Relaxed structures from a DFT study of the reaction Ga (adatom) + Al (top layer) → Ga (top layer) + Al (adatom) (incorporation of an adatom) on clean AlN(11-20)

They can include metastable forms and reference structures, such as a clean host or a free molecule. Learned potentials proposed many of the starting structures, and made any amorphous part.

A slab (Al40GaH16N40, net moment 1 μB), relaxed in r2SCAN+rVV10 with the first 32 atoms held:
97
Lattice="10.7519 0 0 0 9.9456 0 0 0 22.5" pbc="T T F"
H 3.729 1.994 6
H 9.105 1.994 6
H 1.647 4.48 6
H 7.022 4.48 6
H 3.729 6.966 6
H 9.105 6.966 6
H 1.647 9.453 6
H 7.022 9.453 6
H 1.376 2.213 6.469
H 6.752 2.213 6.469
H 4 4.699 6.469
H 9.376 4.699 6.469
H 1.376 7.186 6.469
H 6.752 7.186 6.469
H 4 9.672 6.469
H 9.376 9.672 6.469
Al 0.896 0 7.3
Al 6.272 0 7.3
N 0.896 1.898 7.3
N 6.272 1.898 7.3
Al 4.48 2.486 7.3
Al 9.856 2.486 7.3
N 4.48 4.385 7.3
N 9.856 4.385 7.3
Al 0.896 4.973 7.3
Al 6.272 4.973 7.3
N 0.896 6.871 7.3
N 6.272 6.871 7.3
Al 4.48 7.459 7.3
Al 9.856 7.459 7.3
N 4.48 9.357 7.3
N 9.856 9.357 7.3
Al 3.562 0.023 8.847
Al 8.936 0.02 8.846
Al 1.816 2.508 8.847
Al 7.193 2.505 8.846
Al 3.558 4.994 8.845
Al 8.939 4.997 8.847
Al 1.814 7.482 8.847
Al 7.194 7.485 8.84
N 3.599 1.912 8.864
N 8.975 1.91 8.862
N 1.778 4.397 8.864
N 7.156 4.395 8.861
N 3.597 6.883 8.862
N 8.976 6.886 8.87
N 1.78 9.37 8.862
N 7.149 9.372 8.873
Al 0.891 0.016 10.399
Al 6.259 0.023 10.419
N 0.913 1.916 10.396
N 6.287 1.92 10.396
Al 4.49 2.502 10.397
Al 9.869 2.501 10.395
N 4.463 4.402 10.395
N 9.845 4.401 10.391
Al 0.888 4.99 10.399
Al 6.258 4.977 10.386
N 0.919 6.888 10.399
N 6.273 6.88 10.389
Al 4.48 7.483 10.39
Al 9.878 7.478 10.41
N 4.466 9.378 10.396
N 9.847 9.375 10.387
Al 7.199 7.471 11.92
Al 3.589 0.016 12.005
Al 8.952 0.002 11.985
N 3.589 1.913 11.967
N 8.961 1.901 11.957
Al 1.805 2.493 12
Al 7.18 2.482 12.001
N 1.79 4.391 11.968
N 7.17 4.393 11.954
Al 3.568 4.977 11.995
Al 8.956 4.979 11.991
N 3.594 6.872 11.967
N 8.963 6.873 11.963
Al 1.792 7.469 12.012
N 1.806 9.364 11.962
N 7.164 9.357 11.978
Al 0.748 0.104 13.317
Al 4.645 2.598 13.324
Al 10.012 2.584 13.323
Al 0.735 5.083 13.331
Al 6.134 5.052 13.316
Al 4.621 7.589 13.312
Al 9.958 7.533 13.444
Al 6.188 0.089 13.485
N 0.9 1.874 13.488
N 6.276 1.892 13.493
N 4.491 4.378 13.488
N 9.854 4.353 13.481
N 0.885 6.85 13.495
N 6.304 6.858 13.515
N 4.497 9.345 13.487
N 9.869 9.337 13.456
Ga 7.544 7.989 14.821

A slab (Al40GaH16N40, net moment 1 μB), relaxed in r2SCAN+rVV10 with the first 32 atoms held:
97
Lattice="10.7519 0 0 0 9.9456 0 0 0 22.5" pbc="T T F"
H 3.729 1.994 6
H 9.105 1.994 6
H 1.647 4.48 6
H 7.022 4.48 6
H 3.729 6.966 6
H 9.105 6.966 6
H 1.647 9.453 6
H 7.022 9.453 6
H 1.376 2.213 6.469
H 6.752 2.213 6.469
H 4 4.699 6.469
H 9.376 4.699 6.469
H 1.376 7.186 6.469
H 6.752 7.186 6.469
H 4 9.672 6.469
H 9.376 9.672 6.469
Al 0.896 0 7.3
Al 6.272 0 7.3
N 0.896 1.898 7.3
N 6.272 1.898 7.3
Al 4.48 2.486 7.3
Al 9.856 2.486 7.3
N 4.48 4.385 7.3
N 9.856 4.385 7.3
Al 0.896 4.973 7.3
Al 6.272 4.973 7.3
N 0.896 6.871 7.3
N 6.272 6.871 7.3
Al 4.48 7.459 7.3
Al 9.856 7.459 7.3
N 4.48 9.357 7.3
N 9.856 9.357 7.3
Al 3.561 0.022 8.847
Al 8.932 0.018 8.845
Al 1.82 2.507 8.844
Al 7.187 2.512 8.847
Al 3.564 4.997 8.85
Al 8.932 4.998 8.838
Al 1.815 7.483 8.847
Al 7.189 7.478 8.849
N 3.599 1.911 8.864
N 8.972 1.909 8.86
N 1.781 4.396 8.862
N 7.151 4.401 8.869
N 3.596 6.885 8.864
N 8.978 6.884 8.874
N 1.777 9.371 8.864
N 7.152 9.367 8.861
Al 0.885 0.015 10.395
Al 6.257 0.015 10.392
N 0.915 1.915 10.395
N 6.28 1.913 10.386
Al 4.488 2.506 10.4
Al 9.873 2.487 10.382
N 4.455 4.404 10.406
N 9.866 4.391 10.387
Al 0.905 4.998 10.391
Al 6.248 4.992 10.418
N 0.909 6.891 10.396
N 6.277 6.889 10.389
Al 4.483 7.475 10.404
Al 9.868 7.482 10.418
N 4.459 9.376 10.397
N 9.841 9.379 10.395
N 8.96 1.904 11.947
N 7.181 4.374 11.933
Al 8.921 4.986 11.889
N 7.166 9.363 11.947
Al 3.567 0.017 11.996
N 3.588 1.912 11.969
Al 1.812 2.491 11.996
Al 7.169 2.49 11.986
N 1.781 4.386 11.974
Al 3.597 4.984 12.028
N 3.565 6.878 11.968
N 8.959 6.866 11.978
Al 1.783 7.475 12.005
Al 7.167 7.466 11.986
N 1.783 9.372 11.966
Al 8.944 9.939 11.996
Al 0.731 0.11 13.323
Al 6.113 0.083 13.323
Al 9.99 2.542 13.309
Al 4.652 2.594 13.34
Al 0.763 5.1 13.318
Al 4.607 7.584 13.324
N 0.885 1.893 13.489
N 6.281 1.853 13.473
N 4.469 4.358 13.529
N 9.81 4.361 13.543
N 0.865 6.855 13.486
N 6.256 6.936 13.483
Al 9.926 7.55 13.488
N 4.456 9.354 13.491
N 9.85 9.353 13.492
Ga 6.224 5.056 13.585
Al 8.637 5.301 14.74

A slab (Al40GaH16N40, net moment 1 μB), relaxed in r2SCAN+rVV10 with the first 32 atoms held:
97
Lattice="10.7519 0 0 0 9.9456 0 0 0 22.5" pbc="T T F"
H 3.729 1.994 6
H 9.105 1.994 6
H 1.647 4.48 6
H 7.022 4.48 6
H 3.729 6.966 6
H 9.105 6.966 6
H 1.647 9.453 6
H 7.022 9.453 6
H 1.376 2.213 6.469
H 6.752 2.213 6.469
H 4 4.699 6.469
H 9.376 4.699 6.469
H 1.376 7.186 6.469
H 6.752 7.186 6.469
H 4 9.672 6.469
H 9.376 9.672 6.469
Al 0.896 0 7.3
Al 6.272 0 7.3
N 0.896 1.898 7.3
N 6.272 1.898 7.3
Al 4.48 2.486 7.3
Al 9.856 2.486 7.3
N 4.48 4.385 7.3
N 9.856 4.385 7.3
Al 0.896 4.973 7.3
Al 6.272 4.973 7.3
N 0.896 6.871 7.3
N 6.272 6.871 7.3
Al 4.48 7.459 7.3
Al 9.856 7.459 7.3
N 4.48 9.357 7.3
N 9.856 9.357 7.3
Al 3.561 0.024 8.846
Al 8.937 0.02 8.847
Al 1.815 2.508 8.847
Al 7.194 2.505 8.845
Al 3.558 4.993 8.846
Al 8.94 4.997 8.847
Al 1.814 7.483 8.848
Al 7.195 7.485 8.841
N 3.599 1.913 8.863
N 8.975 1.91 8.862
N 1.779 4.397 8.864
N 7.155 4.396 8.859
N 3.598 6.882 8.864
N 8.976 6.886 8.871
N 1.781 9.37 8.861
N 7.149 9.37 8.872
Al 0.891 0.015 10.398
Al 6.259 0.024 10.418
N 0.913 1.916 10.394
N 6.286 1.919 10.392
Al 4.491 2.502 10.396
Al 9.869 2.501 10.395
N 4.464 4.404 10.401
N 9.847 4.401 10.389
Al 0.888 4.99 10.398
Al 6.257 4.978 10.382
N 0.92 6.888 10.4
N 6.272 6.879 10.397
Al 4.478 7.484 10.393
Al 9.879 7.477 10.415
N 4.467 9.377 10.394
N 9.848 9.374 10.385
N 7.189 4.378 11.928
Al 7.208 7.485 11.908
Al 3.588 0.022 11.997
Al 8.959 0 11.986
N 3.586 1.914 11.959
N 8.965 1.897 11.955
Al 1.803 2.495 11.997
Al 7.183 2.469 11.997
N 1.788 4.392 11.967
Al 3.56 4.977 11.996
Al 8.967 4.98 11.993
N 3.599 6.871 11.977
N 8.961 6.873 11.966
Al 1.785 7.469 12.018
N 1.81 9.363 11.958
N 7.165 9.362 11.974
Al 0.754 0.105 13.315
Al 4.635 2.576 13.329
Al 10.015 2.578 13.324
Ga 6.126 5.029 13.339
Al 0.736 5.085 13.336
Al 4.599 7.613 13.321
Al 6.203 0.087 13.506
N 0.907 1.875 13.487
N 6.274 1.894 13.487
N 9.859 4.347 13.479
N 4.43 4.358 13.522
N 0.879 6.852 13.498
Al 9.94 7.534 13.481
N 9.878 9.343 13.452
N 4.493 9.365 13.485
N 6.307 6.905 13.559
Al 7.46 7.85 14.789

A slab (Al40GaH16N40, net moment 1 μB), relaxed in r2SCAN+rVV10 with the first 32 atoms held:
97
Lattice="10.7519 0 0 0 9.9456 0 0 0 22.5" pbc="T T F"
H 3.729 1.994 6
H 9.105 1.994 6
H 1.647 4.48 6
H 7.022 4.48 6
H 3.729 6.966 6
H 9.105 6.966 6
H 1.647 9.453 6
H 7.022 9.453 6
H 1.376 2.213 6.469
H 6.752 2.213 6.469
H 4 4.699 6.469
H 9.376 4.699 6.469
H 1.376 7.186 6.469
H 6.752 7.186 6.469
H 4 9.672 6.469
H 9.376 9.672 6.469
Al 0.896 0 7.3
Al 6.272 0 7.3
N 0.896 1.898 7.3
N 6.272 1.898 7.3
Al 4.48 2.486 7.3
Al 9.856 2.486 7.3
N 4.48 4.385 7.3
N 9.856 4.385 7.3
Al 0.896 4.973 7.3
Al 6.272 4.973 7.3
N 0.896 6.871 7.3
N 6.272 6.871 7.3
Al 4.48 7.459 7.3
Al 9.856 7.459 7.3
N 4.48 9.357 7.3
N 9.856 9.357 7.3
Al 3.558 0.019 8.846
Al 8.936 0.021 8.847
Al 1.812 2.511 8.847
Al 7.194 2.507 8.844
Al 3.558 4.998 8.841
Al 8.938 4.996 8.847
Al 1.816 7.479 8.847
Al 7.19 7.482 8.847
N 3.597 1.91 8.861
N 8.974 1.91 8.864
N 1.777 4.4 8.87
N 7.154 4.396 8.861
N 3.605 6.885 8.875
N 8.971 6.884 8.862
N 1.777 9.369 8.861
N 7.152 9.37 8.863
Al 0.883 0.014 10.394
Al 6.26 0.017 10.394
N 0.906 1.914 10.389
N 6.288 1.914 10.392
Al 4.495 2.489 10.386
Al 9.864 2.503 10.399
N 4.481 4.393 10.398
N 9.834 4.401 10.397
Al 0.873 4.992 10.412
Al 6.273 4.998 10.389
N 0.904 6.888 10.385
N 6.285 6.891 10.399
Al 4.492 7.483 10.425
Al 9.86 7.474 10.399
N 4.464 9.38 10.396
N 9.838 9.374 10.395
N 7.175 4.371 11.945
Al 3.539 4.989 11.91
Al 8.949 0.009 11.999
N 3.58 1.909 11.95
N 8.965 1.904 11.968
Al 1.792 2.493 11.99
Al 7.186 2.48 11.996
N 1.785 4.387 11.961
Al 8.973 4.982 12.016
N 3.589 6.869 11.983
N 8.941 6.876 11.961
Al 1.795 7.459 11.986
Al 7.166 7.489 11.996
N 1.789 9.358 11.953
N 7.162 9.379 11.962
Al 3.567 9.942 11.998
Al 0.738 0.091 13.323
Al 6.104 0.103 13.324
Al 4.614 2.541 13.321
Al 10.021 2.598 13.333
Ga 6.148 5.129 13.339
Al 9.998 7.564 13.318
N 0.9 1.86 13.478
N 6.259 1.885 13.484
N 9.877 4.364 13.496
Al 0.811 5.048 13.476
N 0.876 6.857 13.452
N 6.257 6.931 13.508
Al 4.526 7.557 13.524
N 9.847 9.334 13.488
N 4.465 9.364 13.497
N 4.394 4.352 13.566
Al 3.293 5.357 14.789

A slab (Al40GaH16N40, net moment 1 μB), relaxed in r2SCAN+rVV10 with the first 32 atoms held:
97
Lattice="10.7519 0 0 0 9.9456 0 0 0 22.5" pbc="T T F"
H 3.729 1.994 6
H 9.105 1.994 6
H 1.647 4.48 6
H 7.022 4.48 6
H 3.729 6.966 6
H 9.105 6.966 6
H 1.647 9.453 6
H 7.022 9.453 6
H 1.376 2.213 6.469
H 6.752 2.213 6.469
H 4 4.699 6.469
H 9.376 4.699 6.469
H 1.376 7.186 6.469
H 6.752 7.186 6.469
H 4 9.672 6.469
H 9.376 9.672 6.469
Al 0.896 0 7.3
Al 6.272 0 7.3
N 0.896 1.898 7.3
N 6.272 1.898 7.3
Al 4.48 2.486 7.3
Al 9.856 2.486 7.3
N 4.48 4.385 7.3
N 9.856 4.385 7.3
Al 0.896 4.973 7.3
Al 6.272 4.973 7.3
N 0.896 6.871 7.3
N 6.272 6.871 7.3
Al 4.48 7.459 7.3
Al 9.856 7.459 7.3
N 4.48 9.357 7.3
N 9.856 9.357 7.3
Al 3.558 0.021 8.844
Al 8.939 0.023 8.846
Al 1.815 2.511 8.846
Al 7.194 2.514 8.838
Al 3.564 4.997 8.849
Al 8.936 4.992 8.848
Al 1.816 7.481 8.847
Al 7.193 7.475 8.848
N 3.597 1.91 8.861
N 8.976 1.913 8.871
N 1.783 4.398 8.861
N 7.147 4.4 8.873
N 3.601 6.885 8.866
N 8.975 6.882 8.863
N 1.778 9.37 8.863
N 7.156 9.366 8.86
Al 0.888 0.017 10.397
Al 6.256 -0.001 10.384
N 0.921 1.915 10.398
N 6.269 1.9 10.386
Al 4.479 2.514 10.388
Al 9.882 2.507 10.409
N 4.468 4.408 10.4
N 9.854 4.403 10.384
Al 0.895 4.989 10.397
Al 6.261 4.998 10.429
N 0.915 6.89 10.396
N 6.288 6.896 10.403
Al 4.492 7.474 10.4
Al 9.868 7.472 10.396
N 4.462 9.373 10.393
N 9.846 9.372 10.39
Al 7.21 2.502 11.891
Al 3.565 0.006 11.989
Al 8.96 0.003 11.989
N 3.598 1.899 11.961
N 8.967 1.895 11.961
Al 1.793 2.5 12.011
N 1.811 4.394 11.958
N 7.182 4.37 11.95
Al 3.596 4.995 12.011
Al 8.955 4.973 11.984
N 3.592 6.891 11.972
N 8.961 6.874 11.96
Al 1.805 7.467 11.999
Al 7.18 7.454 12.008
N 1.79 9.364 11.966
N 7.17 9.373 11.954
Al 0.735 0.111 13.33
Al 6.138 0.067 13.321
Al 4.604 2.618 13.313
Al 0.757 5.079 13.317
Al 4.634 7.585 13.333
Al 10.013 7.554 13.326
Al 9.96 2.566 13.444
N 0.886 1.877 13.493
N 6.314 1.891 13.541
N 4.448 4.365 13.516
N 9.878 4.367 13.454
N 0.903 6.85 13.489
N 6.281 6.927 13.527
N 9.855 9.325 13.481
N 4.485 9.371 13.489
Ga 6.231 5.059 13.642
Al 7.402 2.965 14.719

A slab (Al40GaH16N40, net moment 1 μB), relaxed in r2SCAN+rVV10 with the first 32 atoms held:
97
Lattice="10.7519 0 0 0 9.9456 0 0 0 22.5" pbc="T T F"
H 3.729 1.994 6
H 9.105 1.994 6
H 1.647 4.48 6
H 7.022 4.48 6
H 3.729 6.966 6
H 9.105 6.966 6
H 1.647 9.453 6
H 7.022 9.453 6
H 1.376 2.213 6.469
H 6.752 2.213 6.469
H 4 4.699 6.469
H 9.376 4.699 6.469
H 1.376 7.186 6.469
H 6.752 7.186 6.469
H 4 9.672 6.469
H 9.376 9.672 6.469
Al 0.896 0 7.3
Al 6.272 0 7.3
N 0.896 1.898 7.3
N 6.272 1.898 7.3
Al 4.48 2.486 7.3
Al 9.856 2.486 7.3
N 4.48 4.385 7.3
N 9.856 4.385 7.3
Al 0.896 4.973 7.3
Al 6.272 4.973 7.3
N 0.896 6.871 7.3
N 6.272 6.871 7.3
Al 4.48 7.459 7.3
Al 9.856 7.459 7.3
N 4.48 9.357 7.3
N 9.856 9.357 7.3
Al 3.561 0.021 8.847
Al 8.937 0.023 8.846
Al 1.818 2.505 8.845
Al 7.191 2.508 8.847
Al 3.565 4.997 8.848
Al 8.933 4.993 8.845
Al 1.82 7.485 8.84
Al 7.19 7.482 8.849
N 3.599 1.91 8.862
N 8.975 1.912 8.864
N 1.781 4.396 8.86
N 7.153 4.397 8.862
N 3.601 6.886 8.873
N 8.973 6.882 8.863
N 1.773 9.371 8.873
N 7.156 9.369 8.861
Al 0.883 0.023 10.419
Al 6.268 0.017 10.397
N 0.911 1.921 10.395
N 6.289 1.915 10.392
Al 4.494 2.502 10.395
Al 9.867 2.501 10.396
N 4.47 4.403 10.395
N 9.841 4.402 10.393
Al 0.881 4.974 10.383
Al 6.265 4.991 10.398
N 0.895 6.878 10.394
N 6.297 6.888 10.404
Al 4.505 7.479 10.417
Al 9.853 7.483 10.391
N 4.473 9.374 10.385
N 9.843 9.376 10.394
N 7.18 4.381 11.945
Al 1.833 7.477 11.905
Al 3.578 0.006 11.982
Al 8.97 0.018 12.002
N 3.583 1.902 11.95
N 8.969 1.912 11.965
Al 1.805 2.479 11.999
Al 7.183 2.49 11.998
N 1.793 4.395 11.95
Al 3.579 4.98 11.991
Al 8.947 4.973 11.996
N 3.59 6.874 11.97
N 8.97 6.869 11.972
Al 7.166 7.478 12.014
N 1.788 9.355 11.976
N 7.188 9.368 11.956
Al 6.131 0.105 13.314
Al 4.635 2.565 13.329
Al 10.02 2.594 13.325
Al 0.763 5.031 13.318
Al 9.985 7.589 13.317
Ga 6.098 5.103 13.368
Al 0.826 0.086 13.505
N 0.901 1.893 13.493
N 6.281 1.874 13.483
N 4.421 4.332 13.508
N 9.87 4.377 13.489
N 0.933 6.851 13.546
N 6.256 6.919 13.525
Al 4.544 7.558 13.491
N 9.879 9.343 13.483
N 4.494 9.364 13.453
Al 2.063 7.826 14.775

A slab (Al40GaH16N40, net moment 1 μB), relaxed in r2SCAN+rVV10 with the first 32 atoms held:
97
Lattice="10.7519 0 0 0 9.9456 0 0 0 22.5" pbc="T T F"
H 3.729 1.994 6
H 9.105 1.994 6
H 1.647 4.48 6
H 7.022 4.48 6
H 3.729 6.966 6
H 9.105 6.966 6
H 1.647 9.453 6
H 7.022 9.453 6
H 1.376 2.213 6.469
H 6.752 2.213 6.469
H 4 4.699 6.469
H 9.376 4.699 6.469
H 1.376 7.186 6.469
H 6.752 7.186 6.469
H 4 9.672 6.469
H 9.376 9.672 6.469
Al 0.896 0 7.3
Al 6.272 0 7.3
N 0.896 1.898 7.3
N 6.272 1.898 7.3
Al 4.48 2.486 7.3
Al 9.856 2.486 7.3
N 4.48 4.385 7.3
N 9.856 4.385 7.3
Al 0.896 4.973 7.3
Al 6.272 4.973 7.3
N 0.896 6.871 7.3
N 6.272 6.871 7.3
Al 4.48 7.459 7.3
Al 9.856 7.459 7.3
N 4.48 9.357 7.3
N 9.856 9.357 7.3
Al 3.562 0.024 8.847
Al 8.932 0.026 8.84
Al 1.814 2.51 8.846
Al 7.191 2.507 8.847
Al 3.562 4.994 8.848
Al 8.934 4.991 8.846
Al 1.819 7.48 8.844
Al 7.188 7.483 8.848
N 3.596 1.912 8.862
N 8.979 1.912 8.873
N 1.778 4.398 8.863
N 7.152 4.396 8.86
N 3.6 6.883 8.866
N 8.972 6.882 8.861
N 1.779 9.368 8.862
N 7.151 9.372 8.87
Al 0.898 0.025 10.39
Al 6.247 0.02 10.412
N 0.908 1.918 10.393
N 6.278 1.914 10.382
Al 4.484 2.502 10.399
Al 9.868 2.51 10.42
N 4.463 4.405 10.401
N 9.843 4.408 10.394
Al 0.885 4.988 10.395
Al 6.26 4.987 10.393
N 0.914 6.888 10.395
N 6.283 6.887 10.395
Al 4.489 7.476 10.402
Al 9.871 7.46 10.386
N 4.455 9.374 10.399
N 9.857 9.363 10.392
Al 8.92 0.018 11.903
N 7.183 4.374 11.931
Al 3.586 0.015 12.012
N 3.561 1.906 11.955
N 8.965 1.894 11.977
Al 1.781 2.504 12.001
Al 7.172 2.481 11.985
N 1.784 4.4 11.963
Al 3.565 4.981 12
Al 8.953 4.964 12.003
N 3.589 6.879 11.975
N 8.956 6.88 11.956
Al 1.809 7.461 11.995
Al 7.172 7.474 11.988
N 1.779 9.355 11.968
N 7.164 9.363 11.96
Al 0.765 0.131 13.314
Al 4.616 2.579 13.321
Al 0.737 5.079 13.327
Al 9.993 7.518 13.319
Al 4.629 7.592 13.341
N 6.247 1.883 13.445
Ga 6.105 5.076 13.353
Al 6.189 0.076 13.48
N 0.874 1.885 13.482
Al 9.925 2.571 13.509
N 4.412 4.348 13.52
N 9.857 4.379 13.494
N 0.887 6.864 13.489
N 6.28 6.896 13.505
N 9.818 9.337 13.545
N 4.49 9.355 13.499
Al 8.679 0.368 14.771

A slab (Al40GaH16N40, net moment 1 μB), relaxed in r2SCAN+rVV10 with the first 32 atoms held:
97
Lattice="10.7519 0 0 0 9.9456 0 0 0 22.5" pbc="T T F"
H 3.729 1.994 6
H 9.105 1.994 6
H 1.647 4.48 6
H 7.022 4.48 6
H 3.729 6.966 6
H 9.105 6.966 6
H 1.647 9.453 6
H 7.022 9.453 6
H 1.376 2.213 6.469
H 6.752 2.213 6.469
H 4 4.699 6.469
H 9.376 4.699 6.469
H 1.376 7.186 6.469
H 6.752 7.186 6.469
H 4 9.672 6.469
H 9.376 9.672 6.469
Al 0.896 0 7.3
Al 6.272 0 7.3
N 0.896 1.898 7.3
N 6.272 1.898 7.3
Al 4.48 2.486 7.3
Al 9.856 2.486 7.3
N 4.48 4.385 7.3
N 9.856 4.385 7.3
Al 0.896 4.973 7.3
Al 6.272 4.973 7.3
N 0.896 6.871 7.3
N 6.272 6.871 7.3
Al 4.48 7.459 7.3
Al 9.856 7.459 7.3
N 4.48 9.357 7.3
N 9.856 9.357 7.3
Al 3.557 0.026 8.839
Al 8.938 0.023 8.848
Al 1.815 2.507 8.847
Al 7.19 2.51 8.846
Al 3.559 4.991 8.847
Al 8.937 4.994 8.847
Al 1.812 7.484 8.847
Al 7.194 7.479 8.845
N 3.603 1.913 8.873
N 8.971 1.911 8.862
N 1.778 4.396 8.862
N 7.152 4.398 8.862
N 3.597 6.882 8.862
N 8.974 6.883 8.864
N 1.776 9.373 8.87
N 7.154 9.368 8.862
Al 0.871 0.019 10.413
Al 6.274 0.026 10.388
N 0.902 1.916 10.384
N 6.283 1.917 10.391
Al 4.493 2.511 10.421
Al 9.859 2.502 10.4
N 4.466 4.41 10.401
N 9.84 4.403 10.394
Al 0.883 4.987 10.394
Al 6.262 4.989 10.394
N 0.906 6.887 10.39
N 6.29 6.888 10.399
Al 4.496 7.462 10.387
Al 9.863 7.476 10.4
N 4.481 9.365 10.393
N 9.831 9.373 10.399
Al 3.539 0.023 11.901
N 7.18 4.387 11.941
Al 8.967 0.01 12.017
N 3.584 1.899 11.974
N 8.943 1.902 11.961
Al 1.793 2.487 11.985
Al 7.16 2.496 12.002
N 1.789 4.386 11.953
Al 3.565 4.966 12
Al 8.954 4.981 12.001
N 3.582 6.88 11.957
N 8.961 6.878 11.971
Al 1.791 7.466 11.99
Al 7.189 7.471 11.993
N 1.787 9.359 11.961
N 7.157 9.362 11.966
Al 6.139 0.129 13.314
Al 10 2.592 13.317
Al 0.743 5.065 13.327
Al 4.601 7.538 13.321
Al 10.02 7.57 13.336
Ga 6.101 5.092 13.35
Al 0.811 0.074 13.477
N 0.876 1.883 13.452
N 6.243 1.882 13.477
Al 4.543 2.56 13.514
N 4.42 4.371 13.525
N 9.853 4.362 13.488
N 0.9 6.835 13.478
N 6.266 6.93 13.514
N 9.874 9.336 13.497
N 4.431 9.352 13.542
Al 3.295 0.374 14.776
